Relaxed structures: Rb2CdCl2Br2

In Rb2CdCl2Br2, a fraction x of the Rb atoms was replaced by K. Every composition used one cell of 14 atoms with 4 of these sites, and the atoms and the lattice relaxed.

Rb2CdCl2Br2 (I4/mmm), relaxed in PBEsol (GPAW):
{"group": "I4/mmm", "cell": {"a": 5.206, "c": 16.73}, "sites": [["Br", "4e", 0, 0, 0.1618], ["Cd", "2a", 0, 0, 0], ["Cl", "4c", 0, 0.5, 0], ["Rb", "4e", 0, 0, 0.3654]]}

Rb2CdCl2Br2 (started in I4/mmm), relaxed in MS1 (VASP):
{"group": "Fmmm", "cell": {"a": 7.525, "b": 7.528, "c": 17.088}, "sites": [["Br", "8i", 0, 0, 0.1608], ["Cd", "4a", 0, 0, 0], ["Cl", "8e", 0.25, 0.25, 0], ["Rb", "8i", 0, 0, 0.365]]}

KRb3Cd2Cl4Br4 (Amm2), relaxed in PBEsol (GPAW):
{"group": "Amm2", "cell": {"a": 7.349, "b": 7.347, "c": 16.608}, "sites": [["Br", "2a", 0, 0, 0.1621], ["Br", "2a", 0, 0, 0.8352], ["Br", "2b", 0.5, 0, 0.338], ["Br", "2b", 0.5, 0, 0.6629], ["Cd", "2a", 0, 0, 0.9988], ["Cd", "2b", 0.5, 0, 0.5004], ["Cl", "8f", 0.2478, 0.2483, 0.5012], ["K", "2a", 0, 0, 0.6322], ["Rb", "2a", 0, 0, 0.3648], ["Rb", "2b", 0.5, 0, 0.135], ["Rb", "2b", 0.5, 0, 0.8659]]}

KRb3Cd2Cl4Br4 (Amm2), relaxed in r2SCAN (VASP):
{"group": "Amm2", "cell": {"a": 7.412, "b": 7.411, "c": 16.82}, "sites": [["Br", "2a", 0, 0, 0.1623], ["Br", "2a", 0, 0, 0.8349], ["Br", "2b", 0.5, 0, 0.338], ["Br", "2b", 0.5, 0, 0.663], ["Cd", "2a", 0, 0, 0.9988], ["Cd", "2b", 0.5, 0, 0.5005], ["Cl", "8f", 0.2478, 0.2484, 0.5011], ["K", "2a", 0, 0, 0.6329], ["Rb", "2a", 0, 0, 0.3643], ["Rb", "2b", 0.5, 0, 0.1356], ["Rb", "2b", 0.5, 0, 0.8654]]}

KRb3Cd2Cl4Br4 (Amm2), relaxed in MS1 (VASP):
{"group": "Amm2", "cell": {"a": 7.511, "b": 7.506, "c": 16.955}, "sites": [["Br", "2a", 0, 0, 0.164], ["Br", "2a", 0, 0, 0.8389], ["Br", "2b", 0.5, 0, 0.338], ["Br", "2b", 0.5, 0, 0.6606], ["Cd", "2a", 0, 0, 0.0012], ["Cd", "2b", 0.5, 0, 0.4992], ["Cl", "8f", 0.2477, 0.2483, 0.4988], ["K", "2a", 0, 0, 0.368], ["Rb", "2a", 0, 0, 0.6359], ["Rb", "2b", 0.5, 0, 0.1347], ["Rb", "2b", 0.5, 0, 0.8642]]}

KRbCdCl2Br2 (Cmcm), relaxed in PBEsol (GPAW):
{"group": "Cmcm", "cell": {"a": 7.332, "b": 16.479, "c": 7.335}, "sites": [["Br", "4c", 0, 0.084, 0.75], ["Br", "4c", 0, 0.4122, 0.75], ["Cd", "4c", 0, 0.2483, 0.75], ["Cl", "8d", 0.25, 0.25, 0], ["K", "4c", 0, 0.1175, 0.25], ["Rb", "4c", 0, 0.3856, 0.25]]}

KRbCdCl2Br2 (Cmcm), relaxed in r2SCAN (VASP):
{"group": "Cmcm", "cell": {"a": 7.393, "b": 16.688, "c": 7.397}, "sites": [["Br", "4c", 0, 0.0838, 0.75], ["Br", "4c", 0, 0.4123, 0.75], ["Cd", "4c", 0, 0.2483, 0.75], ["Cl", "8d", 0.25, 0.25, 0], ["K", "4c", 0, 0.1169, 0.25], ["Rb", "4c", 0, 0.386, 0.25]]}

KRbCdCl2Br2 (Cmcm), relaxed in MS1 (VASP):
{"group": "Cmcm", "cell": {"a": 7.485, "b": 16.821, "c": 7.494}, "sites": [["Br", "4c", 0, 0.0887, 0.75], ["Br", "4c", 0, 0.4151, 0.75], ["Cd", "4c", 0, 0.2515, 0.75], ["Cl", "8d", 0.25, 0.25, 0], ["K", "4c", 0, 0.3827, 0.25], ["Rb", "4c", 0, 0.1138, 0.25]]}

K3RbCd2Cl4Br4 (Amm2), unstable to distortion according to a learned potential, relaxed in PBEsol (GPAW):
{"group": "Amm2", "cell": {"a": 7.32, "b": 7.318, "c": 16.334}, "sites": [["Br", "2a", 0, 0, 0.1632], ["Br", "2a", 0, 0, 0.8336], ["Br", "2b", 0.5, 0, 0.3343], ["Br", "2b", 0.5, 0, 0.6665], ["Cd", "2a", 0, 0, 0.9986], ["Cd", "2b", 0.5, 0, 0.5003], ["Cl", "8f", 0.2524, 0.2482, 0.0012], ["K", "2a", 0, 0, 0.6331], ["K", "2b", 0.5, 0, 0.1339], ["K", "2b", 0.5, 0, 0.8668], ["Rb", "2a", 0, 0, 0.3651]]}

K3RbCd2Cl4Br4 (Amm2), unstable to distortion according to a learned potential, relaxed in r2SCAN (VASP):
{"group": "Amm2", "cell": {"a": 7.38, "b": 7.378, "c": 16.54}, "sites": [["Br", "2a", 0, 0, 0.1633], ["Br", "2a", 0, 0, 0.8335], ["Br", "2b", 0.5, 0, 0.3341], ["Br", "2b", 0.5, 0, 0.6667], ["Cd", "2a", 0, 0, 0.9987], ["Cd", "2b", 0.5, 0, 0.5003], ["Cl", "8f", 0.2523, 0.2483, 0.0011], ["K", "2a", 0, 0, 0.6336], ["K", "2b", 0.5, 0, 0.1343], ["K", "2b", 0.5, 0, 0.8663], ["Rb", "2a", 0, 0, 0.3647]]}

K3RbCd2Cl4Br4 (Amm2), unstable to distortion according to a learned potential, relaxed in MS1 (VASP):
{"group": "Amm2", "cell": {"a": 7.475, "b": 7.471, "c": 16.656}, "sites": [["Br", "2a", 0, 0, 0.1624], ["Br", "2a", 0, 0, 0.8347], ["Br", "2b", 0.5, 0, 0.335], ["Br", "2b", 0.5, 0, 0.6658], ["Cd", "2a", 0, 0, 0.9991], ["Cd", "2b", 0.5, 0, 0.5003], ["Cl", "8f", 0.2525, 0.2483, 0.0011], ["K", "2a", 0, 0, 0.6335], ["K", "2b", 0.5, 0, 0.134], ["K", "2b", 0.5, 0, 0.8664], ["Rb", "2a", 0, 0, 0.3645]]}

K2CdCl2Br2 (I4/mmm), relaxed in HSE06 (VASP):
{"group": "I4/mmm", "cell": {"a": 5.251, "c": 16.481}, "sites": [["Br", "4e", 0, 0, 0.1656], ["Cd", "2a", 0, 0, 0], ["Cl", "4c", 0, 0.5, 0], ["K", "4e", 0, 0, 0.3654]]}

K2CdCl2Br2 (I4/mmm), relaxed in PBEsol (GPAW):
{"group": "I4/mmm", "cell": {"a": 5.165, "c": 16.194}, "sites": [["Br", "4e", 0, 0, 0.1668], ["Cd", "2a", 0, 0, 0], ["Cl", "4c", 0, 0.5, 0], ["K", "4e", 0, 0, 0.3664]]}

K2CdCl2Br2 (started in I4/mmm), relaxed in MS1 (VASP):
{"group": "Fmmm", "cell": {"a": 7.452, "b": 7.456, "c": 16.506}, "sites": [["Br", "8i", 0, 0, 0.166], ["Cd", "4a", 0, 0, 0], ["Cl", "8e", 0.25, 0.25, 0], ["K", "8i", 0, 0, 0.366]]}
